Relaxed structures: amorphous SiO2/HfO2 with an oxide layer of 50% Ca and 50% Li

Each slab has the added oxide between SiO2 below and HfO2 above. Learned potentials melted, quenched and relaxed it. DFT then relaxed only its middle, for up to 12 steps.

A slab (Ca4Hf24Li4O102Si24), relaxed in r2SCAN:
158
Lattice="10.5 0 0 0 10.5 0 0 0 29" pbc="T T F"
O 4.485 0.013 5.166
O 4.401 7.62 5.229
O 4.502 2.638 5.713
O 2.312 8.982 5.806
Si 3.951 9.093 5.765
O 3.802 5.15 5.908
Si 5.057 1.201 6.163
O 6.688 1.162 6.328
O 2.048 3.235 6.54
Si 4.222 6.594 6.509
Si 3.596 3.694 6.557
O 0.42 6.954 6.943
Si 1.615 8.083 7.015
O 8.996 0.065 7.215
O 10.227 4.294 7.166
O 4.698 9.013 7.229
O 5.656 6.439 7.252
O 8.428 6.353 7.441
O 2.917 7.122 7.424
Si 7.608 0.792 7.644
Si 0.862 3.185 7.641
O 4.47 0.941 7.68
Si 9.959 5.845 7.682
O 0.477 1.61 7.824
O 0.916 9.347 7.816
Si 10.395 0.1 8.077
O 4.059 3.789 8.104
Si 6.963 6.134 8.144
O 6.933 4.547 8.434
Si 5.059 10.08 8.377
O 8.03 2.126 8.516
O 6.671 10.283 8.543
O 1.39 3.783 9.067
O 10.201 5.763 9.302
Si 7.126 3.212 9.356
O 6.949 7.075 9.44
O 5.681 2.481 9.584
Si 4.313 3.365 9.65
O 10.012 10.48 9.645
O 4.563 9.862 9.872
Si 1.003 5.052 9.968
O 2.135 6.21 10.011
O 3.111 2.781 10.608
O 4.809 4.635 10.591
Li 5.04 6.868 10.564
O 0.842 8.442 10.598
O 7.726 3.634 10.81
Si 7.659 7.392 10.902
Si 10.136 9.495 10.934
O 8.692 8.658 10.98
Si 2.009 7.438 11.068
O 3.528 8.005 11.147
O 0.995 4.373 11.431
Si 4.02 9.589 11.402
O 8.374 6.06 11.471
O 2.668 10.446 11.576
O 6.345 7.778 11.695
Si 2.233 3.394 11.904
Si 7.742 4.694 12.087
Si 4.978 4.061 12.186
O 10.344 10.329 12.281
O 1.631 6.835 12.495
O 6.188 5.121 12.606
O 5.41 2.649 12.701
O 3.398 4.25 12.736
O 4.913 9.73 12.704
O 1.418 2.324 12.78
Ca 7.075 9.555 12.904
Li 9.877 2.644 13.14
Hf 1.734 0.32 13.221
O 8.586 4.106 13.302
Li 5.665 7.003 13.268
Si 1.076 7.49 13.863
O 9.997 7.655 13.851
O 1.812 8.916 14.107
O 6.982 7.573 14.395
O 3.082 0.826 14.512
O 8.391 9.956 14.746
Ca 4.375 2.687 14.79
O 9.02 2.024 14.877
O 1.463 6.329 14.98
O 4.029 7.053 15.135
Hf 8.647 7.984 15.283
Ca 3.805 9.356 15.331
Hf 8.315 3.908 15.459
Si 8.709 0.683 15.77
O 6.402 3.82 15.757
Si 2.918 6.112 15.8
O 3.405 4.572 15.912
O 8.939 5.826 15.905
Ca 5.987 6.491 16.219
O 10.099 0.358 16.547
O 0.844 3.978 16.619
O 7.457 0.778 16.829
Li 0.309 2.132 16.784
Hf 0.251 5.824 16.967
O 10.053 7.886 16.972
O 7.439 8.309 16.998
O 4.51 2.344 17.118
O 8.47 3.204 17.274
O 2.211 6.484 17.275
O 2.097 1.58 17.387
O 2.441 9.447 17.359
O 5.051 9.77 17.377
Hf 2.594 3.47 17.577
Hf 6.541 2.658 17.651
O 4.639 6.937 17.963
Hf 0.458 9.669 17.966
O 7.053 5.781 18.137
Hf 3.721 0.627 18.187
Hf 8.443 7.196 18.423
Hf 6.812 9.753 18.415
O 9.998 5.655 18.755
Hf 3.086 7.975 18.759
O 6.058 1.097 18.941
O 9.033 9.455 18.948
O 3.624 4.554 18.998
O 1.285 3.318 19.335
O 6.087 3.586 19.335
Hf 5.401 5.603 19.285
O 1.077 8.177 19.324
O 0.784 0.402 19.563
O 6.847 8.063 19.622
O 3.479 9.8 19.809
O 3.69 1.897 19.856
O 9.142 7.269 20.303
O 3.651 7.077 20.479
Hf 0.254 2.102 20.61
Hf 2.862 3.798 20.723
Hf 5.571 1.933 20.843
Hf 10.294 5.646 20.935
Hf 10.153 9.063 20.925
O 6.214 5.821 21.059
O 6.331 10.497 21.109
O 1.786 5.368 21.253
Hf 2.689 0.277 21.488
O 9.879 3.701 21.535
O 9.838 0.533 21.631
Hf 7.552 7.32 21.57
O 1.937 2.205 21.661
O 7.359 2.408 21.826
O 4.571 3.829 21.763
O 1.404 9.332 21.792
O 0.318 7.242 22.04
Hf 2.409 7.4 22.044
O 8.494 8.999 22.187
O 4.406 1.019 22.312
O 8.615 5.742 22.276
Hf 8.127 0.657 22.747
O 3.526 9.133 22.744
Hf 5.445 9.584 22.726
Hf 5.213 5.542 22.786
O 6.011 7.612 22.896
Hf 8.252 3.784 22.961
O 3.459 6.273 23.288
O 6.597 4.543 23.76
O 8.85 2.129 23.865
O 6.685 10.465 23.916

A slab (Ca4Hf24Li4O102Si24), relaxed in r2SCAN:
158
Lattice="10.5 0 0 0 10.5 0 0 0 28" pbc="T T F"
O 0.985 2.749 5.319
O 1.237 5.369 5.445
O 4.037 5.784 5.516
O 2.121 0.061 5.693
O 10.129 0.573 5.693
O 2.299 7.861 5.67
O 9.185 4.072 5.901
Si 1.067 1.28 6.028
Si 0.334 4.105 6.016
O 6.572 4.59 6.004
Si 2.515 6.272 5.993
O 8.583 8.67 5.998
O 7.373 2.01 6.081
O 6.233 7.219 6.064
Si 5.492 5.781 6.33
Si 7.741 3.559 6.532
O 6.373 9.893 6.537
Si 1.964 9.177 6.568
Si 9.562 9.841 6.606
Si 7.108 8.425 6.697
Si 7.122 0.737 7.096
O 0.416 9.106 7.118
O 8.574 0.166 7.623
O 1.441 1.63 7.597
O 0.587 4.054 7.617
O 2.531 6.176 7.611
O 5.068 5.57 7.891
O 2.905 9.26 7.894
O 7.752 3.458 8.188
O 3.155 3.699 8.161
Si 1.657 3.068 8.333
O 7.347 8.009 8.256
O 6.284 1.317 8.352
Si 3.575 5.255 8.445
Si 7.086 2.443 9.273
Si 2.716 9.056 9.508
O 1.33 8.322 9.747
Si 7.822 8.041 9.77
O 1.506 2.777 9.917
O 9.389 7.73 9.915
Li 3.362 1.686 10.038
O 3.422 5.541 9.989
O 8.207 1.629 10.108
O 6.076 3.299 10.212
O 3.995 8.299 10.188
O 7.501 9.529 10.36
O 2.596 10.456 10.408
O 7.018 6.838 10.457
Si 0.044 8.539 10.736
O 10.024 10.132 10.682
Si 8.517 0.208 10.866
Si 1.511 2.917 11.575
Si 3.219 5.316 11.572
Si 5.888 3.738 11.8
Si 4.169 8.068 11.812
O 2.753 1.844 11.92
O 1.891 4.463 11.872
O 4.39 4.303 12.024
Si 2.599 0.165 12.113
Si 6.925 6.634 12.064
O 3.164 6.81 12.214
O 0.381 8.012 12.173
O 0.142 2.591 12.299
O 6.777 5.002 12.27
O 8.165 0.467 12.415
O 5.568 7.533 12.379
O 3.857 9.572 12.44
O 6.091 2.34 12.573
Li 9.966 6.517 12.828
O 8.14 7.139 12.914
O 1.612 10.457 13.311
Si 7.333 1.56 13.356
O 8.329 2.793 13.6
Si 9.906 3.237 13.689
O 9.97 4.818 13.656
Ca 1.447 8.27 14.271
Ca 8.3 9.111 14.444
O 6.794 0.643 14.51
O 0.019 2.457 14.946
Li 1.175 0.974 14.977
Ca 8.448 5.844 14.968
Ca 4.993 9.851 14.97
Li 4.975 6.993 15.074
O 9.961 7.68 15.06
O 3.486 8.104 15.077
O 6.569 7.984 15.166
O 8.392 3.985 16.633
O 1.393 9.183 16.644
O 4.926 1.318 16.802
O 1.605 1.371 16.792
O 4.969 3.831 16.82
O 8.459 9.206 16.782
O 8.46 1.485 16.933
O 1.561 3.873 16.877
O 4.961 6.606 16.896
O 1.477 6.668 16.892
O 8.418 6.66 17.002
O 4.978 9.133 17.006
Hf 10.239 2.723 17.067
Hf 3.178 7.943 17.119
Hf 10.219 7.931 17.108
Hf 6.718 2.688 17.215
Hf 6.718 7.977 17.231
Hf 3.239 2.734 17.312
Hf 1.441 0.031 18.338
Hf 4.954 0.054 18.436
Hf 8.499 0.055 18.37
Hf 1.476 5.309 18.385
Hf 4.972 5.291 18.402
Hf 8.466 5.266 18.431
O 10.183 4.155 18.516
O 6.743 4.119 18.628
O 3.139 9.432 18.575
O 10.225 9.419 18.585
O 3.249 4.152 18.721
O 6.763 9.466 18.67
O 6.661 1.475 18.83
O 10.292 1.468 18.762
O 3.227 6.666 18.832
O 10.227 6.666 18.832
O 3.234 1.453 18.87
O 6.684 6.655 18.872
O 1.464 0.289 20.522
O 4.973 0.292 20.519
O 8.474 0.292 20.515
O 1.462 5.541 20.523
O 4.971 5.546 20.519
O 8.468 5.545 20.526
O 1.466 2.813 20.721
O 4.969 2.817 20.712
O 8.467 2.819 20.713
O 1.476 8.066 20.718
O 4.976 8.069 20.71
O 8.479 8.067 20.718
Hf 3.219 1.701 21.007
Hf 6.721 1.701 21
Hf 10.215 1.699 21.005
Hf 10.225 6.949 21.012
Hf 3.225 6.952 21.005
Hf 6.725 6.952 21.006
Hf 1.467 4.284 22.107
Hf 4.97 4.286 22.101
Hf 8.468 4.285 22.107
Hf 1.477 9.535 22.107
Hf 4.978 9.534 22.102
Hf 8.478 9.537 22.102
O 3.222 0.326 22.475
O 6.729 0.326 22.47
O 10.22 0.324 22.476
O 3.221 3.137 22.532
O 6.717 3.135 22.529
O 10.213 3.133 22.533
O 3.218 5.576 22.473
O 6.716 5.578 22.479
O 10.219 5.574 22.483
O 3.232 8.384 22.533
O 6.725 8.385 22.531
O 10.23 8.382 22.539

A slab (Ca4Hf24Li4O102Si24), relaxed in r2SCAN:
158
Lattice="10.5 0 0 0 10.5 0 0 0 28" pbc="T T F"
O 3.092 10.142 5.236
O 5.09 1.649 5.253
O 2.459 2.173 5.269
O 7.808 2.2 5.518
O 2.63 7.328 5.543
Si 3.602 1.123 5.738
O 10.441 2.784 5.833
O 6.095 4.151 5.78
O 2.141 4.635 5.926
O 9.418 0.23 5.996
Si 6.279 2.517 5.97
O 0.182 6.115 5.988
Si 3.26 8.761 6.086
Si 1.507 3.139 6.165
Si 9.194 1.832 6.295
Si 1.749 6.162 6.319
O 4.846 8.746 6.309
O 8.343 5.433 6.425
O 9.32 8.074 6.553
O 6.265 6.781 6.725
Si 6.777 5.261 6.77
O 7.219 9.412 6.848
Si 9.443 6.507 6.924
Si 8.832 9.543 6.949
Si 6.088 8.315 7.215
O 3.617 1.126 7.369
O 6.202 2.205 7.569
O 2.619 8.9 7.564
O 1.699 2.822 7.76
O 8.988 1.961 7.919
O 1.749 6.509 7.926
O 6.53 4.688 8.27
Si 3.077 2.262 8.396
O 9.324 9.931 8.448
O 4.138 3.494 8.496
Si 5.746 3.326 8.647
O 9.465 6.393 8.556
Si 2.61 7.685 8.638
O 5.972 8.357 8.848
O 3.969 6.852 8.952
Si 9.257 0.889 9.137
O 2.754 1.559 9.785
Si 4.991 7.68 9.914
O 0.1 1.146 10.027
O 1.917 8.225 10.004
O 7.934 0.816 10.077
O 6.12 2.759 10.124
O 9.065 4.349 10.149
Si 9.641 5.923 10.08
Si 1.537 1.272 10.815
O 5.743 6.595 10.787
O 0.492 5.925 10.911
O 8.458 6.785 10.873
O 4.223 8.76 10.875
Si 7.002 1.727 11.016
Si 2.63 8.828 11.344
O 2.009 10.345 11.54
Si 8.536 4.078 11.64
Si 7.08 6.413 11.632
Li 0.731 4.033 11.808
O 8.092 2.548 11.927
O 1.57 2.345 11.988
O 7.117 4.831 12.011
O 6.144 0.916 12.105
O 9.54 4.527 12.787
O 2.444 8.114 12.779
O 6.907 7.275 12.965
Ca 0.446 6.511 13.1
Li 2.57 0.866 13.182
Si 5.521 1.219 13.622
O 4.822 2.722 13.589
O 4.374 0.129 13.884
O 9.39 7.927 13.879
O 1.215 4.274 14.134
Ca 7.845 3.538 14.21
O 9.671 2.141 14.305
Si 7.907 7.422 14.254
Hf 3.238 3.599 14.392
Ca 3.742 8.552 14.492
Ca 8.975 10.425 14.542
O 6.818 1.427 14.657
O 1.849 1.94 14.727
Si 0.473 2.925 14.737
O 3.365 5.506 14.685
O 7.225 8.712 14.985
O 7.79 6.001 15.101
O 0.404 3.274 16.379
O 3.067 3.47 16.401
Hf 2.261 5.669 16.388
O 0.562 6.718 16.402
O 0.317 0.244 16.525
O 8.213 3.495 16.509
O 5.779 3.636 16.507
O 3.22 7.389 16.507
O 8.224 0.082 16.648
O 2.987 10.405 16.637
O 5.724 0.081 16.807
Hf 1.882 1.519 16.839
O 5.975 7.08 16.809
Hf 7.043 1.758 16.918
Hf 7.036 5.283 16.893
Hf 6.947 8.945 16.959
Li 2.047 8.834 17.337
O 8.685 8.464 17.855
Hf 9.662 3.516 18.037
O 8.661 5.473 18.034
Hf 4.556 3.554 18.103
O 3.334 5.306 18.134
Hf 10.096 6.99 18.125
Hf 9.716 10.432 18.093
Hf 4.439 7.152 18.21
Hf 4.294 10.496 18.229
O 8.61 1.787 18.338
O 3.31 1.882 18.349
O 5.878 1.938 18.599
O 0.696 1.968 18.58
O 0.655 5.129 18.603
O 5.866 5.217 18.634
O 0.56 8.798 18.62
Li 1.905 3.708 18.667
O 3.378 8.776 18.659
O 5.859 8.819 18.691
O 4.68 0.052 20.294
O 9.931 0.057 20.282
O 4.676 3.547 20.296
O 9.926 3.553 20.282
O 4.677 7.043 20.295
O 9.928 7.054 20.284
O 7.208 0.05 20.487
O 1.96 0.052 20.478
O 7.203 3.547 20.495
O 1.956 3.556 20.48
O 7.206 7.049 20.49
O 1.957 7.054 20.48
Hf 0.842 1.803 20.761
Hf 6.091 1.797 20.782
Hf 0.841 5.304 20.763
Hf 6.091 5.298 20.782
Hf 0.842 8.804 20.764
Hf 6.095 8.799 20.777
Hf 3.426 0.05 21.874
Hf 8.683 0.051 21.873
Hf 8.683 3.548 21.874
Hf 3.424 3.551 21.876
Hf 3.425 7.05 21.876
Hf 8.681 7.05 21.874
O 9.979 1.803 22.239
O 9.977 5.301 22.24
O 4.721 8.8 22.245
O 9.977 8.806 22.238
O 2.279 1.803 22.291
O 4.721 1.797 22.254
O 7.536 1.797 22.307
O 2.279 5.304 22.295
O 4.722 5.296 22.255
O 7.537 5.301 22.304
O 2.278 8.802 22.298
O 7.535 8.802 22.304

A slab (Ca4Hf24Li4O102Si24), relaxed in r2SCAN:
158
Lattice="10.5 0 0 0 10.5 0 0 0 28" pbc="T T F"
O 4.387 8.602 5.147
O 2.157 7.042 5.287
O 7.006 9.18 5.312
O 1.742 9.541 5.365
O 4.971 0.527 5.557
O 9.665 8.575 5.574
Si 2.89 8.423 5.722
Si 5.517 9.542 5.863
O 5.868 2.868 6.001
O 2.182 4.626 6.026
O 10.315 5.756 5.966
O 10.125 0.453 6.094
O 7.888 6.806 6.07
Si 8.16 8.385 6.145
O 8.047 4.34 6.171
Si 0.329 9.527 6.184
O 3.144 2.26 6.309
Si 1.388 6 6.264
Si 4.702 1.822 6.468
O 0.4 2.81 6.485
Si 8.85 5.644 6.635
Si 1.938 3.24 6.789
Si 7.188 3.207 6.893
O 8.286 2.009 7.049
Si 9.874 1.693 7.066
O 3.113 8.473 7.339
O 5.635 9.435 7.477
O 8.072 8.752 7.74
O 0.643 9.047 7.722
O 1.496 6.551 7.795
O 4.987 1.571 8.06
O 8.966 5.626 8.258
Si 1.843 8.073 8.263
O 1.97 3.516 8.374
O 6.578 3.609 8.363
O 10.328 1.296 8.551
Si 6.776 9.222 8.604
Si 5.46 2.694 9.151
O 4.072 3.357 9.616
O 9.846 3.617 9.668
O 6.349 8.073 9.711
O 6.78 10.394 9.748
Si 9.008 5.036 9.787
Si 10.488 2.163 9.917
Si 2.502 3.526 9.88
O 2.031 8.268 9.852
O 1.517 2.34 10.508
O 7.656 4.724 10.517
O 4.328 9.593 10.467
O 6.028 2.401 10.65
O 2.425 4.865 10.775
Si 5.922 9.322 10.754
O 9.57 1.337 10.97
O 9.798 5.974 10.956
Si 3.213 8.585 11.031
Li 7.814 2.983 11.124
O 3.826 7.089 11.259
Li 6.608 5.803 11.538
O 4.943 4.735 11.734
Si 3.508 5.572 11.825
Ca 0.563 7.895 11.852
Si 5.258 3.12 11.977
O 2.368 9.236 12.223
O 6.223 9.132 12.263
Si 9.446 0.576 12.401
O 4.017 2.301 12.485
O 9.649 9.505 12.461
Si 9.338 5.604 12.568
O 9.616 3.969 12.787
O 6.629 3.195 12.916
O 7.964 0.933 12.957
O 7.883 6.155 12.975
O 2.956 5.642 13.276
Ca 2.637 0.888 13.383
O 10.482 1.451 13.361
O 10.422 6.43 13.445
Ca 7.786 8.438 13.518
Si 7.239 2.054 13.897
Si 9.993 2.917 13.983
O 6.05 1.391 14.669
O 8.518 2.709 14.762
O 0.727 3.348 14.882
Ca 1.748 5.503 14.985
Li 10.058 7.387 15.029
Li 7.606 5.851 15.417
O 8.258 7.699 15.581
O 2.931 1.592 15.757
O 1.152 7.434 15.853
O 4.637 9.607 15.903
Hf 4.863 1.013 16.207
Hf 1.38 2.673 16.791
O 2.574 4.277 16.925
O 7.136 4.684 16.908
O 9.988 1.751 17.048
O 6.701 1.914 17.213
O 10.161 4.255 17.17
O 10.071 9.568 17.223
O 6.704 9.754 17.277
Hf 8.319 8.433 17.422
Hf 8.386 3.04 17.455
Hf 4.992 8.408 17.53
Hf 1.067 8.131 17.616
O 2.972 8.914 17.696
O 4.486 6.42 17.841
O 4.585 1.116 18.228
O 9.684 7.122 18.155
O 6.782 7.322 18.192
O 1.604 1.368 18.374
Hf 6.42 5.406 18.596
Hf 10.11 0.46 18.709
Hf 3.097 5.127 18.657
O 1.594 6.507 18.677
Hf 6.711 0.558 18.799
Hf 10.303 5.343 18.811
Hf 3.017 0.031 18.888
O 8.429 1.699 19.053
O 8.324 4.416 19.177
O 8.372 9.658 19.244
O 1.366 4.066 19.318
O 4.869 4.237 19.264
O 4.93 9.39 19.299
O 1.167 9.541 19.336
O 3.102 0.179 20.921
O 6.597 0.182 20.924
O 10.103 0.184 20.921
O 3.096 5.434 20.926
O 6.597 5.43 20.925
O 10.095 5.433 20.925
O 3.099 2.905 21.112
O 6.594 2.905 21.116
O 10.096 2.908 21.118
O 3.096 8.154 21.122
O 6.601 8.152 21.113
O 10.093 8.156 21.119
Hf 1.347 4.023 21.405
Hf 4.845 4.024 21.407
Hf 8.345 4.022 21.407
Hf 1.346 9.27 21.404
Hf 4.849 9.27 21.405
Hf 8.346 9.272 21.404
Hf 3.099 1.435 22.503
Hf 6.595 1.437 22.507
Hf 10.098 1.435 22.505
Hf 3.093 6.684 22.512
Hf 6.597 6.686 22.509
Hf 10.092 6.685 22.51
O 1.351 0.139 22.876
O 4.85 0.142 22.878
O 8.35 0.145 22.872
O 1.35 2.581 22.928
O 4.844 2.585 22.935
O 8.344 2.585 22.934
O 1.344 5.389 22.88
O 4.843 5.392 22.882
O 8.344 5.392 22.88
O 1.34 7.831 22.934
O 4.849 7.833 22.933
O 8.342 7.837 22.939

A slab (Ca4Hf24Li4O102Si24), relaxed in r2SCAN:
158
Lattice="10.5 0 0 0 10.5 0 0 0 28" pbc="T T F"
O 2.104 0.169 5.422
O 1.002 2.716 5.359
O 2.278 7.878 5.381
O 9.487 4.816 5.477
O 1.642 5.239 5.488
O 3.65 2.209 5.625
O 10.461 9.365 5.684
Si 0.465 4.179 5.902
Si 2.14 1.703 5.974
Si 1.547 9.244 5.963
O 7.857 9.764 6.03
O 6.905 5.936 6.125
O 4.192 6.049 6.066
Si 2.596 6.413 6.086
O 9.032 7.354 6.067
O 5.622 3.816 6.223
Si 8.516 5.862 6.338
O 6.033 1.217 6.396
Si 9.152 8.893 6.495
Si 4.952 2.414 6.572
Si 5.515 5.344 6.739
Si 6.982 0.121 7.098
O 0.287 3.91 7.492
O 2.01 1.713 7.61
O 2.138 6.531 7.641
O 1.738 9.137 7.566
O 8.753 5.523 7.902
O 6.092 9.52 7.928
O 8.085 0.843 8.082
O 4.447 2.524 8.123
O 9.304 9.105 8.131
O 5.449 5.414 8.375
O 3.814 0.083 8.49
Si 2.284 7.912 8.463
Si 9.769 4.477 8.592
Si 3.244 1.565 8.652
O 3.886 8.082 8.712
Si 4.805 9.402 8.899
Si 8.948 10.399 9.127
O 8.816 3.385 9.36
Li 9.733 7.214 9.472
O 10.332 0.451 9.804
O 1.296 7.742 9.758
O 2.775 2.109 10.049
O 9.993 5.3 10.044
Si 5.816 5.381 9.965
O 7.427 5.605 10.182
O 5.273 9.26 10.447
O 8.069 9.83 10.356
O 5.401 3.999 10.649
Si 8.557 4.486 10.594
O 5.111 6.625 10.708
Si 0.183 0.36 11.436
O 6.968 1.511 11.4
Si 1.57 7.97 11.393
Si 4.728 8.02 11.372
Si 2.36 2.609 11.515
O 3.135 8.235 11.467
O 1.982 4.165 11.617
O 0.757 9.338 11.745
Si 7.775 0.177 11.787
O 1.21 1.52 11.927
O 8.183 3.898 12.007
O 9.323 0.61 12.233
O 1.149 6.678 12.249
Hf 6.197 3.167 12.272
O 3.661 2.379 12.466
Si 1.473 5.14 12.911
O 5.192 8.051 12.928
O 7.188 9.846 12.986
O 3.848 10.353 13.206
O 0.164 4.415 13.445
O 6.079 4.676 13.57
Si 4.13 1.383 13.685
O 5.663 1.842 13.776
Li 8.933 4.376 13.783
Si 4.312 8.971 13.98
O 2.519 5.163 14.123
Ca 7.242 8.105 14.446
O 3.078 8.21 14.656
Li 1.199 8.303 14.91
Ca 7.263 0.754 15.004
O 3.301 1.687 15.043
O 8.344 6.123 15.018
Ca 1.155 3.139 15.085
O 5.185 9.488 15.245
O 8.787 9.428 15.277
O 7.908 3.2 15.376
Hf 6.724 4.908 15.388
O 1.381 9.959 15.79
Ca 3.48 6.091 16.002
O 10.262 1.597 16.109
O 5.79 6.803 16.105
Hf 3.236 9.918 16.372
O 0.283 7.646 16.534
O 5.598 1.217 16.607
O 5.176 4.153 16.579
Hf 10.001 10.105 16.602
O 10.282 4.481 16.673
Hf 3.972 2.421 16.943
Hf 9.225 6.386 16.854
O 2.36 3.6 16.985
Hf 9.016 2.807 17.136
O 8.252 0.643 17.322
O 7.76 4.959 17.383
O 7.967 7.735 17.643
O 3.102 8.421 17.58
O 2.96 0.87 17.675
O 2.319 6.024 18.049
Hf 6.069 7.731 17.955
Hf 6.548 0.903 18.298
Hf 1.08 4.466 18.276
Hf 1.325 7.775 18.301
Hf 6.208 4.273 18.394
O 7.527 2.711 18.549
Li 1.28 0.962 18.616
O 0.167 9.572 18.553
O 5.571 9.591 18.582
O 10.435 2.745 18.734
O 10.326 6.167 18.745
O 4.977 2.602 18.773
O 5.314 6.083 18.796
O 1.127 0.873 20.427
O 6.374 0.869 20.415
O 1.13 4.371 20.433
O 6.377 4.376 20.417
O 1.127 7.866 20.427
O 6.375 7.868 20.422
O 3.847 0.862 20.615
O 9.103 0.872 20.616
O 3.853 4.365 20.624
O 9.104 4.368 20.621
O 3.851 7.862 20.621
O 9.102 7.87 20.615
Hf 4.964 2.614 20.899
Hf 10.221 2.62 20.915
Hf 4.97 6.115 20.909
Hf 10.221 6.119 20.912
Hf 4.965 9.614 20.904
Hf 10.218 9.619 20.906
Hf 2.383 0.861 22.012
Hf 7.63 0.869 22
Hf 2.386 4.362 22.017
Hf 7.631 4.368 22.004
Hf 2.383 7.861 22.012
Hf 7.633 7.869 22.003
O 1.091 2.614 22.39
O 3.535 2.608 22.434
O 6.339 2.621 22.366
O 8.779 2.617 22.436
O 1.091 6.121 22.389
O 3.535 6.111 22.439
O 6.34 6.12 22.383
O 8.78 6.121 22.43
O 1.091 9.618 22.378
O 3.534 9.611 22.437
O 6.339 9.625 22.373
O 8.78 9.619 22.429

A slab (Ca4Hf24Li4O102Si24), relaxed in r2SCAN:
158
Lattice="10.5 0 0 0 10.5 0 0 0 28" pbc="T T F"
O 3.56 4.599 5.187
O 1.228 3.155 5.39
O 6.222 5.467 5.442
O 5.62 2.829 5.514
O 1.014 5.761 5.54
O 0.452 0.403 5.785
Si 5.069 4.354 5.834
Si 2.032 4.522 5.839
O 6.392 0.08 5.898
O 8.871 6.285 5.855
O 6.923 8.059 5.963
O 0.21 8.219 6.045
Si 7.275 6.494 6.197
Si 10.4 6.647 6.342
Si 0.953 1.858 6.351
Si 6.131 1.59 6.466
Si 10.399 9.663 6.718
Si 7.186 9.444 6.777
O 8.786 9.761 6.888
O 2.431 1.623 6.961
O 7.603 1.926 7.025
O 10.278 2.245 7.405
O 4.848 4.446 7.441
O 2.263 4.556 7.451
O 5.017 1.381 7.619
O 8.531 4.134 7.781
O 7.056 6.276 7.788
Si 8.781 2.547 7.913
O 0.083 6.417 7.952
Si 3.51 1.493 8.153
O 0.661 9.747 8.163
O 6.623 9.384 8.313
Si 3.548 4.322 8.41
Si 7.683 5.137 8.719
O 3.064 0.186 8.962
O 3.448 2.837 9.057
O 8.701 2.159 9.449
Si 1.621 10.067 9.432
Si 10.056 6.633 9.479
O 6.567 4.37 9.604
O 3.585 5.404 9.6
O 8.752 5.723 9.763
Si 6.537 9.667 9.93
O 9.803 8.089 9.975
Li 2.39 7.075 10.072
O 5.214 10.399 10.337
O 0.827 0.619 10.407
O 0.802 5.938 10.37
O 2.006 8.85 10.416
O 7.851 10.476 10.48
O 0.543 3.269 10.651
Si 8.183 1.503 10.816
O 6.566 8.307 10.944
Si 6.489 3.928 11.155
Si 3.801 5.332 11.245
O 6.922 2.385 11.343
Si 0.495 1.831 11.442
Si 0.907 4.662 11.373
Ca 4.033 9.073 11.51
O 4.943 4.216 11.618
O 3.821 6.848 11.651
O 2.473 4.564 11.841
O 9.431 1.536 11.869
Ca 10.373 8.836 11.853
O 7.455 4.856 12.047
Si 6.934 8.373 12.54
O 1.471 1.873 12.702
Li 3.126 2.901 12.688
O 10.481 4.859 12.663
O 8.395 8.817 12.94
O 5.766 9.383 13.216
O 6.49 6.98 13.303
Si 7.196 5.52 13.496
O 0.172 7.328 13.757
O 5.708 1.457 14.025
Si 10.215 5.812 13.964
O 6.245 4.555 14.341
O 8.596 5.767 14.253
Si 5.845 10.437 14.489
O 3.436 3.124 14.559
Ca 1.303 2.408 14.895
Ca 9.315 8.787 15.05
Hf 5.223 3.061 15.125
O 0.373 4.957 15.201
Li 4.975 7.965 15.35
O 7.264 10.227 15.266
O 0.185 0.104 15.419
O 4.622 9.941 15.473
O 5.654 1.711 16.847
O 9.592 6.939 16.839
O 5.34 4.226 16.877
O 5.316 6.953 16.923
O 2.175 1.577 17.018
O 9.16 1.744 17.048
O 2.286 6.82 17.049
Hf 7.507 0.483 17.138
O 2.31 4.276 17.061
Hf 0.641 5.613 17.088
O 2.249 9.592 17.096
Hf 0.483 0.229 17.307
Li 7.028 5.592 17.342
Hf 3.982 0.133 17.374
O 8.882 9.565 17.436
Hf 3.882 5.48 17.513
O 6.048 9.765 17.825
O 0.178 4.068 18.323
O 7.461 4.044 18.453
Hf 9.332 7.925 18.549
Hf 2.168 2.883 18.56
Hf 5.686 2.968 18.557
Hf 5.607 8.02 18.61
Hf 2.174 8.183 18.585
Hf 9.088 2.905 18.656
O 0.44 9.228 18.777
O 3.91 9.239 18.857
O 3.952 1.526 18.963
O 7.37 1.501 19.031
O 3.952 4.06 18.988
O 0.498 6.7 19.044
O 7.441 7.093 18.956
O 0.46 1.588 19.061
O 3.933 6.739 19.114
O 2.18 2.68 20.719
O 5.683 2.683 20.716
O 9.174 2.686 20.72
O 2.196 7.929 20.712
O 5.69 7.932 20.712
O 9.182 7.934 20.719
O 2.185 0.154 20.908
O 5.689 0.157 20.907
O 9.187 0.156 20.91
O 2.189 5.402 20.912
O 5.689 5.404 20.914
O 9.189 5.407 20.922
Hf 0.436 1.27 21.201
Hf 3.937 1.271 21.197
Hf 7.437 1.275 21.199
Hf 0.441 6.517 21.202
Hf 3.94 6.52 21.198
Hf 7.437 6.523 21.204
Hf 2.187 3.933 22.304
Hf 5.685 3.934 22.304
Hf 9.184 3.934 22.309
Hf 2.191 9.182 22.297
Hf 5.69 9.185 22.297
Hf 9.188 9.186 22.302
O 0.43 2.638 22.675
O 3.936 2.64 22.671
O 7.43 2.641 22.677
O 0.44 5.08 22.734
O 3.935 5.083 22.73
O 7.435 5.085 22.734
O 0.446 7.888 22.669
O 3.944 7.89 22.67
O 7.434 7.893 22.676
O 0.438 10.329 22.727
O 3.938 10.333 22.722
O 7.44 10.335 22.724
